Relaxed surfaces of AlB2 (P6/mmm)

Miller indices refer to the conventional cell with roughly a = 3.0 Å, c = 3.3 Å. A slab's termination, or an adsorbate's site, needn't be the most stable one. Unless it was free, the lattice is the bulk crystal's, which may come from another functional.

A (0001) slab (10 Al and 20 B atoms), relaxed in r2SCAN:
30
Lattice="2.9934 0 0 0 5.1847 0 0 0 30.2639" pbc="T T F"
Al 0 0 7.067
B 0 1.723 8.628
B 0 3.462 8.628
B 1.497 0.869 8.687
B 1.497 4.315 8.687
Al 1.497 2.592 10.124
Al 0 0 10.217
B 1.497 0.866 11.888
B 0 1.729 11.875
B 0 3.455 11.875
B 1.497 4.319 11.888
Al 0 0 13.497
Al 1.497 2.592 13.481
B 1.497 0.863 15.138
B 0 1.729 15.126
B 0 3.456 15.126
B 1.497 4.321 15.138
Al 0 0 16.783
Al 1.497 2.592 16.767
B 1.497 0.863 18.389
B 0 1.727 18.375
B 0 3.458 18.375
B 1.497 4.322 18.389
Al 1.497 2.592 20.047
Al 0 0 20.139
B 1.497 0.869 21.636
B 0 1.723 21.577
B 0 3.462 21.577
B 1.497 4.315 21.636
Al 1.497 2.592 23.197

A (0001) slab (5 Al and 10 B atoms), relaxed in r2SCAN with the first 6 atoms held:
15
Lattice="2.9934 0 0 -1.4967 2.5923 0 0 0 28.6295" pbc="T T F"
B 1.497 0.864 11.863
B 0 1.728 11.863
Al 0 0 13.498
B 1.497 0.864 15.132
B 0 1.728 15.132
Al 0 0 16.766
Al 0 0 6.818
B 1.497 0.864 8.61
B 0 1.728 8.61
Al 0 0 10.198
B 1.497 0.864 18.347
B 0 1.728 18.347
Al 0 0 20.145
B 1.497 0.864 21.586
B 0 1.728 21.586
